Relaxed structures: C2/m CuAl(11-2) on R-3m RbLaS2(10-14)

3 cells of CuAl(11-2) on 4 of RbLaS2(10-14), with [132] along [1-210]; the film is strained by +0.6% and −3.9% in the plane and +1.5% along its normal. The learned potential PET-MAD placed the film on the substrate, for up to three pairs of terminations. DFT then relaxed up to 6 Å on each side of the interface, with the rest of the substrate held and the rest of the film rigid, and the same atoms of each slab alone.

The interface (75 Al, 75 Cu, 24 La, 24 Rb and 48 S atoms), relaxed in r2SCAN+rVV10:
246
Lattice="8.5906 0 0 0 18.1614 0 0 0 43.2" pbc="T T F"
S 0.002 1.538 6.738
S 4.297 1.538 6.738
S 0.002 10.619 6.738
S 4.297 10.619 6.738
Rb 2.152 7.984 6.754
Rb 6.447 7.984 6.754
Rb 2.152 17.065 6.754
Rb 6.447 17.065 6.754
La 2.146 3.347 7.036
La 6.442 3.347 7.036
La 2.146 12.428 7.036
La 6.442 12.428 7.036
S 0.001 5.352 7.084
S 4.296 5.352 7.084
S 0.001 14.433 7.084
S 4.296 14.433 7.084
S 2.147 3.536 9.826
S 6.442 3.536 9.826
S 2.147 12.617 9.826
S 6.442 12.617 9.826
Rb 0.001 0.945 9.986
Rb 4.296 0.945 9.986
La 4.293 5.535 9.954
La 8.589 5.535 9.954
Rb 0.001 10.025 9.986
Rb 4.296 10.025 9.986
La 4.293 14.615 9.954
La 8.589 14.615 9.954
S 2.145 7.466 10.158
S 6.44 7.466 10.158
S 2.145 16.547 10.158
S 6.44 16.547 10.158
S 0 5.57 12.877
S 4.295 5.57 12.877
S 0 14.65 12.877
S 4.295 14.65 12.877
Rb 2.148 2.986 13.081
Rb 6.443 2.986 13.081
La 2.148 7.526 13.081
La 6.443 7.526 13.081
Rb 2.148 12.066 13.081
Rb 6.443 12.066 13.081
La 2.148 16.607 13.081
La 6.443 16.607 13.081
S 0 0.402 13.286
S 4.295 0.402 13.286
S 0 9.482 13.286
S 4.295 9.482 13.286
S 2.148 7.601 15.993
S 6.443 7.601 15.993
S 2.148 16.682 15.993
S 6.443 16.682 15.993
La 0 0.477 16.197
La 4.295 0.477 16.197
Rb 0 5.017 16.197
Rb 4.295 5.017 16.197
La 0 9.558 16.197
La 4.295 9.558 16.197
Rb 0 14.098 16.197
Rb 4.295 14.098 16.197
S 2.148 2.433 16.402
S 6.443 2.433 16.402
S 2.148 11.514 16.402
S 6.443 11.514 16.402
S 4.285 0.583 19.138
S 8.588 0.587 19.108
S 4.29 9.592 19.075
S 8.561 9.594 19.078
La 6.417 11.573 19.232
Rb 6.421 16.081 19.204
La 2.141 2.511 19.35
Rb 2.138 7.072 19.33
La 2.131 11.552 19.273
La 6.436 2.569 19.361
Rb 6.418 7.064 19.377
S 8.588 13.54 19.422
Rb 2.134 16.094 19.368
S 4.254 13.543 19.486
S 0.033 4.474 19.724
S 4.241 4.457 19.697
S 6.386 11.541 22.016
S 2.105 11.556 22.076
S 6.459 2.676 22.224
La 8.498 13.417 22.298
S 6.439 15.444 22.304
Rb 8.456 17.992 22.267
La 4.323 13.445 22.374
Rb 4.302 17.935 22.397
S 2.142 2.465 22.546
Rb 4.267 9.21 22.468
Rb 8.462 9.187 22.466
S 2.134 6.745 22.593
La 4.266 4.526 22.672
La 8.568 4.598 22.686
S 6.34 6.594 22.766
S 2.122 15.201 22.944
Cu 6.727 2.84 24.478
Cu 6.729 15.021 24.509
Al 2.025 1.726 24.875
Al 2.105 7.506 24.856
Al 5.632 6.592 25.006
Al 2.007 14.032 25.024
Cu 8.133 0.973 25.161
Cu 8.136 6.981 25.196
Cu 8.169 13.11 25.206
Al 1.127 11.406 25.346
Al 5.751 12.977 25.425
Al 5.682 0.913 25.479
Cu 3.498 11.979 25.453
Cu 3.514 5.651 25.632
Al 1.06 17.427 25.619
Cu 3.475 17.933 25.646
Al 1.065 5.295 25.781
Al 4.998 3.726 25.93
Cu 7.208 4.84 25.906
Al 4.943 10.079 25.916
Cu 7.276 10.938 25.942
Al 4.935 15.926 25.926
Cu 7.139 17.05 25.901
Al 0.205 8.999 26.271
Cu 2.539 9.719 26.251
Al 0.005 2.89 26.365
Cu 2.491 3.58 26.433
Al 8.499 15.066 26.421
Cu 6.491 8.309 26.534
Cu 2.49 15.845 26.588
Cu 3.993 7.83 26.708
Cu 3.901 13.886 26.927
Cu 3.9 1.742 26.985
Cu 5.341 5.873 27.51
Cu 5.279 11.932 27.626
Cu 5.273 17.947 27.622
Al 7.825 0.516 27.652
Al 7.873 6.525 27.692
Al 7.839 12.629 27.661
Al 2.791 11.868 27.891
Al 2.843 5.892 27.988
Al 2.792 17.969 28.033
Cu 0.68 4.521 28.137
Cu 0.676 10.601 28.082
Cu 0.651 16.667 28.157
Al 6.718 4.1 28.257
Al 6.734 10.177 28.256
Al 6.718 16.216 28.26
Cu 4.201 3.742 28.396
Cu 4.201 9.775 28.397
Al 2.113 8.505 28.483
Cu 4.22 15.823 28.453
Al 2.089 2.42 28.594
Al 2.094 14.511 28.59
Al 5.613 1.693 28.977
Cu 8.177 2.434 29.025
Al 5.614 7.743 28.973
Cu 8.204 8.499 29.023
Al 5.624 13.809 28.985
Cu 8.187 14.549 29.035
Cu 1.002 0.488 29.604
Cu 1.036 6.555 29.561
Cu 1.023 12.58 29.571
Cu 2.416 4.584 30.115
Al 4.961 5.336 30.146
Cu 2.416 10.637 30.115
Al 4.961 11.389 30.146
Cu 2.416 16.691 30.115
Al 4.961 17.443 30.146
Al 8.49 4.597 30.546
Al 8.49 10.65 30.546
Al 8.49 16.704 30.546
Cu 6.367 3.291 30.683
Cu 6.367 9.345 30.683
Cu 6.367 15.399 30.683
Al 3.84 2.884 30.843
Al 3.84 8.938 30.843
Al 3.84 14.992 30.843
Cu 1.31 2.475 31.003
Cu 1.31 8.529 31.003
Cu 1.31 14.582 31.003
Al 7.777 1.169 31.14
Al 7.777 7.223 31.14
Al 7.777 13.276 31.14
Al 2.718 0.431 31.541
Al 2.718 6.484 31.541
Al 2.718 12.538 31.541
Cu 5.275 1.186 31.574
Cu 5.275 7.24 31.574
Cu 5.275 13.294 31.574
Cu 6.664 5.275 32.099
Cu 6.664 11.329 32.099
Cu 6.664 17.383 32.099
Cu 8.078 3.301 32.619
Cu 8.078 9.355 32.619
Cu 8.078 15.409 32.619
Al 2.02 4.081 32.707
Al 2.02 10.134 32.707
Al 2.02 16.188 32.707
Al 5.588 3.338 33.125
Al 5.588 9.392 33.125
Al 5.588 15.445 33.125
Cu 3.437 2.032 33.192
Cu 3.437 8.086 33.192
Cu 3.437 14.14 33.192
Al 0.932 1.635 33.415
Al 0.932 7.689 33.415
Al 0.932 13.742 33.415
Cu 6.994 1.217 33.553
Cu 6.994 7.271 33.553
Cu 6.994 13.324 33.553
Al 4.872 5.951 33.697
Al 4.872 12.005 33.697
Al 4.872 18.059 33.697
Al 8.374 5.237 34.021
Al 8.374 11.29 34.021
Al 8.374 17.344 34.021
Cu 2.37 5.975 34.092
Cu 2.37 12.029 34.092
Cu 2.37 18.083 34.092
Cu 3.689 3.979 34.71
Cu 3.689 10.033 34.71
Cu 3.689 16.087 34.71
Cu 5.123 2.031 35.151
Cu 5.123 8.085 35.151
Cu 5.123 14.139 35.151
Al 7.848 2.796 35.255
Al 7.848 8.85 35.255
Al 7.848 14.903 35.255
Al 2.654 1.993 35.704
Al 2.654 8.047 35.704
Al 2.654 14.101 35.704
Cu 0.529 0.762 35.78
Cu 0.529 6.816 35.78
Cu 0.529 12.87 35.78
Cu 4.078 6.032 36.056
Cu 4.078 12.086 36.056
Cu 4.078 18.14 36.056
Al 6.614 0.563 36.175
Al 5.671 4.144 36.205
Al 1.815 4.649 36.159
Al 6.614 6.616 36.175
Al 5.671 10.198 36.205
Al 1.815 10.703 36.159
Al 6.614 12.67 36.175
Al 5.671 16.252 36.205
Al 1.815 16.757 36.159
Cu 8.021 4.765 36.518
Cu 8.021 10.819 36.518
Cu 8.021 16.873 36.518

The strained slab of C2/m CuAl(11-2) alone (75 Al and 75 Cu atoms), relaxed in r2SCAN+rVV10:
150
Lattice="8.5906 0 0 0 18.1614 0 0 0 25.6" pbc="T T F"
Cu 6.788 2.858 6.896
Cu 6.769 14.946 6.891
Al 5.524 6.585 7.194
Cu 8.149 0.935 7.279
Cu 8.119 13.029 7.295
Al 5.638 0.827 7.403
Cu 8.073 7.025 7.36
Al 5.631 12.884 7.38
Al 1.982 1.581 7.492
Al 1.997 7.622 7.472
Al 1.965 13.727 7.483
Al 0.965 5.163 7.555
Al 1.01 11.258 7.594
Al 0.997 17.264 7.582
Cu 3.372 5.698 7.679
Cu 3.429 11.83 7.709
Cu 3.453 17.847 7.749
Al 4.889 3.803 8.039
Al 4.857 9.933 8.003
Al 4.9 15.887 8.04
Cu 7.123 17.027 8.043
Cu 7.153 4.904 8.072
Cu 7.141 10.902 8.063
Al 8.542 2.89 8.615
Cu 2.449 3.657 8.641
Al 0.065 9.008 8.587
Cu 2.482 9.727 8.629
Al 8.511 15.009 8.62
Cu 2.466 15.775 8.652
Cu 6.396 8.245 8.756
Cu 3.946 7.79 9.033
Cu 3.925 1.736 9.096
Cu 3.927 13.84 9.098
Cu 5.29 5.845 9.696
Cu 5.279 11.894 9.713
Cu 5.271 17.938 9.702
Al 7.823 0.489 9.765
Al 7.89 6.508 9.838
Al 7.827 12.595 9.77
Al 2.781 5.833 10.097
Al 2.772 11.882 10.115
Al 2.761 17.938 10.128
Cu 0.655 4.516 10.296
Cu 0.66 10.59 10.325
Cu 0.64 16.637 10.3
Al 6.684 4.083 10.404
Al 6.707 10.16 10.425
Al 6.692 16.191 10.396
Cu 4.187 3.698 10.59
Cu 4.187 9.762 10.595
Cu 4.194 15.81 10.586
Al 2.061 2.39 10.727
Al 2.082 8.446 10.712
Al 2.062 14.504 10.725
Al 5.598 1.654 11.13
Al 5.604 13.771 11.132
Cu 8.139 2.406 11.19
Al 5.583 7.702 11.17
Cu 8.162 8.47 11.208
Cu 8.144 14.515 11.199
Cu 0.981 0.463 11.745
Cu 0.999 6.518 11.741
Cu 0.989 12.572 11.748
Cu 2.382 4.559 12.276
Al 4.928 5.311 12.307
Cu 2.382 10.613 12.276
Al 4.928 11.365 12.307
Cu 2.382 16.667 12.276
Al 4.928 17.419 12.307
Al 8.456 4.572 12.707
Al 8.456 10.626 12.707
Al 8.456 16.68 12.707
Cu 6.333 3.267 12.845
Cu 6.333 9.321 12.845
Cu 6.333 15.375 12.845
Al 3.806 2.86 13.005
Al 3.806 8.914 13.005
Al 3.806 14.967 13.005
Cu 1.277 2.45 13.165
Cu 1.277 8.504 13.165
Cu 1.277 14.558 13.165
Al 7.744 1.144 13.301
Al 7.744 7.198 13.301
Al 7.744 13.252 13.301
Al 2.685 0.406 13.702
Cu 5.241 1.162 13.735
Al 2.685 6.46 13.702
Cu 5.241 7.216 13.735
Al 2.685 12.514 13.702
Cu 5.241 13.269 13.735
Cu 6.63 5.251 14.26
Cu 6.63 11.304 14.26
Cu 6.63 17.358 14.26
Cu 8.044 3.277 14.781
Cu 8.044 9.33 14.781
Cu 8.044 15.384 14.781
Al 1.986 4.056 14.868
Al 1.986 10.11 14.868
Al 1.986 16.164 14.868
Al 5.555 3.314 15.287
Al 5.555 9.367 15.287
Al 5.555 15.421 15.287
Cu 3.404 2.008 15.353
Cu 3.404 8.062 15.353
Cu 3.404 14.116 15.353
Al 0.898 1.611 15.577
Al 0.898 7.664 15.577
Al 0.898 13.718 15.577
Cu 6.96 1.192 15.714
Cu 6.96 7.246 15.714
Cu 6.96 13.3 15.714
Al 4.839 5.927 15.858
Al 4.839 11.981 15.858
Al 4.839 18.035 15.858
Al 8.341 5.212 16.182
Al 8.341 11.266 16.182
Al 8.341 17.32 16.182
Cu 2.337 5.951 16.254
Cu 2.337 12.005 16.254
Cu 2.337 18.058 16.254
Cu 3.656 3.955 16.871
Cu 3.656 10.009 16.871
Cu 3.656 16.062 16.871
Cu 5.089 2.007 17.312
Cu 5.089 8.061 17.312
Cu 5.089 14.114 17.312
Al 7.815 2.772 17.417
Al 7.815 8.825 17.417
Al 7.815 14.879 17.417
Cu 0.495 0.738 17.942
Al 2.62 1.969 17.865
Cu 0.495 6.792 17.942
Al 2.62 8.023 17.865
Cu 0.495 12.846 17.942
Al 2.62 14.077 17.865
Cu 4.045 6.008 18.217
Cu 4.045 12.062 18.217
Cu 4.045 18.116 18.217
Al 6.58 0.538 18.336
Al 1.781 4.625 18.32
Al 6.58 6.592 18.336
Al 1.781 10.679 18.32
Al 6.58 12.646 18.336
Al 1.781 16.732 18.32
Al 5.638 4.12 18.366
Al 5.638 10.174 18.366
Al 5.638 16.227 18.366
Cu 7.987 4.741 18.679
Cu 7.987 10.795 18.679
Cu 7.987 16.849 18.679

The interface (75 Al, 75 Cu, 24 La, 24 Rb and 48 S atoms), relaxed in r2SCAN+rVV10:
246
Lattice="8.5906 0 0 0 18.1614 0 0 0 43.2" pbc="T T F"
S 0.002 1.538 6.8
S 4.297 1.538 6.8
Rb 2.152 7.984 6.817
Rb 6.447 7.984 6.817
S 0.002 10.619 6.8
S 4.297 10.619 6.8
Rb 2.152 17.065 6.817
Rb 6.447 17.065 6.817
La 2.146 3.347 7.099
La 6.442 3.347 7.099
S 0.001 5.352 7.147
S 4.296 5.352 7.147
La 2.146 12.428 7.099
La 6.442 12.428 7.099
S 0.001 14.433 7.147
S 4.296 14.433 7.147
S 2.147 3.536 9.888
S 6.442 3.536 9.888
S 2.147 12.617 9.888
S 6.442 12.617 9.888
Rb 0.001 0.945 10.049
Rb 4.296 0.945 10.049
La 4.293 5.535 10.016
La 8.589 5.535 10.016
Rb 0.001 10.025 10.049
Rb 4.296 10.025 10.049
La 4.293 14.615 10.016
La 8.589 14.615 10.016
S 2.145 7.466 10.22
S 6.44 7.466 10.22
S 2.145 16.547 10.22
S 6.44 16.547 10.22
S 0 5.57 12.939
S 4.295 5.57 12.939
S 0 14.65 12.939
S 4.295 14.65 12.939
Rb 2.148 2.986 13.144
Rb 6.443 2.986 13.144
La 2.148 7.526 13.144
La 6.443 7.526 13.144
Rb 2.148 12.066 13.144
Rb 6.443 12.066 13.144
La 2.148 16.607 13.144
La 6.443 16.607 13.144
S 0 0.402 13.348
S 4.295 0.402 13.348
S 0 9.482 13.348
S 4.295 9.482 13.348
S 2.148 7.601 16.055
S 6.443 7.601 16.055
S 2.148 16.682 16.055
S 6.443 16.682 16.055
La 0 0.477 16.26
La 4.295 0.477 16.26
Rb 0 5.017 16.26
Rb 4.295 5.017 16.26
La 0 9.558 16.26
La 4.295 9.558 16.26
Rb 0 14.098 16.26
Rb 4.295 14.098 16.26
S 2.148 2.433 16.464
S 6.443 2.433 16.464
S 2.148 11.514 16.464
S 6.443 11.514 16.464
S 8.578 0.541 19.137
S 4.295 9.642 19.129
S 4.294 0.536 19.18
Rb 2.126 7.017 19.205
S 0.02 9.628 19.164
La 2.145 11.604 19.341
La 2.134 2.466 19.394
La 6.426 2.538 19.391
Rb 6.46 7.05 19.399
La 6.473 11.587 19.358
Rb 2.162 16.107 19.39
Rb 6.429 16.1 19.366
S 4.245 4.42 19.592
S 0.008 13.577 19.631
S 4.319 13.552 19.609
S 0.008 4.413 19.667
S 2.071 6.425 22.212
S 2.161 11.627 22.183
S 6.495 11.634 22.182
Rb 8.234 18.047 22.23
S 6.406 2.641 22.272
Rb 4.296 9.09 22.319
Rb 4.351 18.085 22.449
S 2.097 2.313 22.521
La 4.25 4.558 22.519
La 4.346 13.475 22.49
La 8.563 4.511 22.621
La 0.022 13.554 22.554
S 2.246 15.464 22.616
S 6.344 6.569 22.681
Rb 0.057 9.092 22.678
S 6.499 15.484 22.898
Cu 1.574 0.764 24.285
Cu 1.942 12.294 24.337
Cu 1.808 6.495 24.377
Cu 2.951 2.682 24.755
Cu 2.782 14.729 24.756
Al 5.952 6.452 24.993
Cu 2.959 8.568 25.064
Al 6.707 15.95 25.194
Cu 4.192 16.65 25.443
Cu 4.349 4.599 25.466
Cu 4.263 10.59 25.452
Al 1.715 16.769 25.549
Al 6.684 3.939 25.643
Al 6.733 9.955 25.671
Cu 8.3 11.849 25.748
Al 1.878 4.543 25.794
Cu 8.306 5.764 25.759
Al 1.806 10.466 25.827
Al 5.785 12.376 25.768
Cu 8.211 17.996 25.762
Al 5.738 0.229 25.887
Cu 3.247 0.601 26.166
Cu 3.338 12.733 26.224
Al 1.065 13.854 26.195
Cu 3.415 6.602 26.298
Al 1.035 7.779 26.293
Al 1.075 1.847 26.359
Al 4.605 2.599 26.69
Cu 7.137 7.794 26.706
Al 4.736 8.598 26.719
Cu 7.187 13.992 26.693
Al 4.682 14.73 26.655
Cu 7.176 1.857 26.801
Cu 8.572 15.918 27.125
Cu 0.01 3.806 27.325
Cu 0.003 9.814 27.321
Cu 1.376 5.751 27.919
Al 3.991 11.043 27.919
Cu 1.38 11.811 27.877
Al 3.905 17.118 27.922
Cu 1.373 17.851 27.855
Al 3.986 4.971 27.965
Al 7.464 5.775 28.209
Al 7.463 11.829 28.183
Al 7.49 17.864 28.224
Cu 5.339 0.97 28.412
Cu 5.341 13.104 28.387
Cu 5.338 7.029 28.465
Al 2.848 7.477 28.542
Al 2.824 1.399 28.566
Al 2.826 13.528 28.556
Cu 0.31 13.943 28.688
Cu 0.309 1.823 28.772
Cu 0.314 7.87 28.759
Al 6.734 9.142 28.816
Al 6.782 15.221 28.836
Al 6.75 3.11 28.872
Al 1.753 3.851 29.289
Al 1.754 9.922 29.28
Cu 4.284 15.212 29.312
Al 1.714 15.96 29.26
Cu 4.279 3.068 29.364
Cu 4.277 9.156 29.381
Cu 5.707 5.047 29.876
Cu 5.708 11.112 29.857
Cu 5.708 17.155 29.861
Al 1.056 0.197 30.449
Cu 7.101 0.949 30.418
Al 1.056 6.251 30.449
Cu 7.101 7.003 30.418
Al 1.056 12.304 30.449
Cu 7.101 13.056 30.418
Al 4.584 0.936 30.849
Al 4.584 6.99 30.849
Al 4.584 13.043 30.849
Cu 2.461 2.241 30.986
Cu 2.461 8.295 30.986
Cu 2.461 14.349 30.986
Al 8.525 2.649 31.146
Al 8.525 8.702 31.146
Al 8.525 14.756 31.146
Cu 5.995 3.058 31.306
Cu 5.995 9.111 31.306
Cu 5.995 15.165 31.306
Al 3.872 4.364 31.442
Al 3.872 10.418 31.442
Al 3.872 16.471 31.442
Al 7.431 5.126 31.825
Al 7.431 11.18 31.825
Al 7.431 17.234 31.825
Cu 1.373 4.351 31.872
Cu 1.373 10.405 31.872
Cu 1.373 16.458 31.872
Cu 2.766 0.261 32.382
Cu 2.766 6.315 32.382
Cu 2.766 12.369 32.382
Cu 4.183 2.24 32.927
Cu 4.183 8.293 32.927
Cu 4.183 14.347 32.927
Al 6.659 1.441 33.039
Al 6.659 7.495 33.039
Al 6.659 13.549 33.039
Al 1.692 2.209 33.42
Al 1.692 8.263 33.42
Al 1.692 14.317 33.42
Cu 8.118 3.499 33.473
Cu 8.118 9.553 33.473
Cu 8.118 15.607 33.473
Al 5.603 3.972 33.677
Al 5.603 10.026 33.677
Al 5.603 16.08 33.677
Cu 3.101 4.306 33.864
Cu 3.101 10.36 33.864
Cu 3.101 16.414 33.864
Al 1.001 5.639 34.001
Al 1.001 11.693 34.001
Al 1.001 17.747 34.001
Cu 7.117 5.592 34.425
Cu 7.117 11.645 34.425
Cu 7.117 17.699 34.425
Al 4.195 0.38 34.481
Al 4.195 6.434 34.481
Al 4.195 12.488 34.481
Cu 8.378 1.564 34.988
Cu 8.378 7.618 34.988
Cu 8.378 13.672 34.988
Cu 1.223 3.52 35.46
Cu 1.223 9.574 35.46
Cu 1.223 15.628 35.46
Al 4.021 2.761 35.64
Al 4.021 8.815 35.64
Al 4.021 14.868 35.64
Al 7.337 3.559 35.996
Cu 5.225 4.861 36.04
Al 7.337 9.613 35.996
Cu 5.225 10.915 36.04
Al 7.337 15.667 35.996
Cu 5.225 16.969 36.04
Al 6.268 1.065 36.173
Al 6.268 7.119 36.173
Al 6.268 13.173 36.173
Al 1.867 1.362 36.301
Al 1.867 7.416 36.301
Al 1.867 13.469 36.301
Cu 0.233 5.564 36.375
Cu 0.233 11.618 36.375
Cu 0.233 17.672 36.375
Al 2.788 5.021 36.474
Al 2.788 11.075 36.474
Al 2.788 17.128 36.474

The strained slab of C2/m CuAl(11-2) alone (75 Al and 75 Cu atoms), relaxed in r2SCAN+rVV10:
150
Lattice="8.5906 0 0 0 18.1614 0 0 0 25.6" pbc="T T F"
Cu 1.593 0.511 6.733
Cu 1.6 6.562 6.734
Cu 1.607 12.611 6.736
Cu 2.958 2.545 7.262
Cu 2.961 8.598 7.262
Cu 2.962 14.652 7.262
Cu 4.26 4.538 7.753
Cu 4.26 10.593 7.752
Cu 4.262 16.645 7.753
Al 6.714 3.929 7.938
Al 1.745 4.498 7.93
Al 6.715 9.982 7.936
Al 1.748 10.549 7.934
Al 6.716 16.036 7.936
Al 1.748 16.606 7.928
Al 5.722 0.337 8.059
Cu 8.221 5.857 8.125
Al 5.721 6.392 8.056
Cu 8.223 11.91 8.125
Al 5.723 12.445 8.058
Cu 8.222 17.964 8.126
Cu 3.269 0.558 8.556
Al 1.038 1.843 8.632
Cu 3.271 6.614 8.56
Al 1.038 7.896 8.63
Cu 3.273 12.668 8.562
Al 1.038 13.95 8.627
Cu 7.17 1.858 9.129
Al 4.646 2.602 9.087
Cu 7.17 7.912 9.128
Al 4.648 8.658 9.088
Cu 7.172 13.966 9.129
Al 4.649 14.711 9.089
Cu -0.001 3.819 9.625
Cu 0 9.872 9.624
Cu 0.002 15.926 9.623
Al 3.967 5.008 10.245
Cu 1.385 5.763 10.167
Al 3.967 11.062 10.245
Cu 1.385 11.817 10.167
Al 3.969 17.117 10.244
Cu 1.385 17.871 10.166
Al 7.462 5.784 10.56
Al 7.463 11.837 10.561
Al 7.463 17.89 10.561
Cu 5.343 0.996 10.785
Cu 5.341 7.049 10.783
Cu 5.343 13.103 10.783
Al 2.821 1.425 10.895
Al 2.82 7.48 10.895
Al 2.821 13.535 10.895
Cu 0.306 1.842 11.102
Cu 0.306 7.895 11.102
Cu 0.306 13.949 11.101
Al 6.749 3.139 11.206
Al 6.748 9.192 11.205
Al 6.749 15.246 11.205
Al 1.731 3.886 11.614
Al 1.731 9.94 11.614
Al 1.732 15.994 11.614
Cu 4.261 3.118 11.694
Cu 4.261 9.172 11.695
Cu 4.262 15.226 11.695
Cu 5.688 5.075 12.222
Cu 5.689 11.129 12.222
Cu 5.689 17.183 12.222
Al 1.038 0.222 12.794
Cu 7.083 0.975 12.763
Al 1.038 6.276 12.794
Cu 7.083 7.028 12.763
Al 1.038 12.33 12.794
Cu 7.083 13.082 12.763
Al 4.567 0.961 13.194
Al 4.567 7.015 13.194
Al 4.567 13.069 13.194
Cu 2.444 2.267 13.332
Cu 2.444 8.32 13.332
Cu 2.444 14.374 13.332
Al 8.507 2.674 13.492
Al 8.507 8.728 13.492
Al 8.507 14.782 13.492
Cu 5.978 3.083 13.652
Cu 5.978 9.137 13.652
Cu 5.978 15.191 13.652
Al 3.855 4.389 13.788
Al 3.855 10.443 13.788
Al 3.855 16.497 13.788
Cu 1.355 4.376 14.218
Al 7.414 5.152 14.17
Cu 1.355 10.43 14.218
Al 7.414 11.206 14.17
Cu 1.355 16.484 14.218
Al 7.414 17.259 14.17
Cu 2.749 0.287 14.728
Cu 2.749 6.341 14.728
Cu 2.749 12.395 14.728
Cu 4.165 2.265 15.273
Cu 4.165 8.319 15.273
Cu 4.165 14.373 15.273
Al 6.642 1.467 15.384
Al 6.642 7.521 15.384
Al 6.642 13.574 15.384
Al 1.675 2.235 15.765
Cu 8.101 3.525 15.819
Al 1.675 8.289 15.765
Cu 8.101 9.579 15.819
Al 1.675 14.342 15.765
Cu 8.101 15.633 15.819
Al 5.586 3.998 16.022
Al 5.586 10.052 16.022
Al 5.586 16.105 16.022
Cu 3.084 4.332 16.209
Cu 3.084 10.386 16.209
Cu 3.084 16.44 16.209
Al 0.983 5.665 16.347
Al 0.983 11.719 16.347
Al 0.983 17.773 16.347
Al 4.178 0.406 16.827
Cu 7.099 5.617 16.77
Al 4.178 6.459 16.827
Cu 7.099 11.671 16.77
Al 4.178 12.513 16.827
Cu 7.099 17.725 16.77
Cu 8.361 1.59 17.333
Cu 8.361 7.644 17.333
Cu 8.361 13.697 17.333
Cu 1.206 3.546 17.805
Cu 1.206 9.599 17.805
Cu 1.206 15.653 17.805
Al 4.003 2.787 17.986
Al 4.003 8.84 17.986
Al 4.003 14.894 17.986
Al 7.319 3.585 18.341
Al 7.319 9.639 18.341
Al 7.319 15.693 18.341
Cu 5.207 4.887 18.385
Cu 5.207 10.941 18.385
Cu 5.207 16.994 18.385
Al 6.251 1.091 18.519
Al 6.251 7.145 18.519
Al 6.251 13.199 18.519
Al 1.85 1.387 18.647
Al 1.85 7.441 18.647
Al 1.85 13.495 18.647
Cu 0.215 5.59 18.72
Cu 0.215 11.644 18.72
Cu 0.215 17.697 18.72
Al 2.77 5.046 18.82
Al 2.77 11.1 18.82
Al 2.77 17.154 18.82
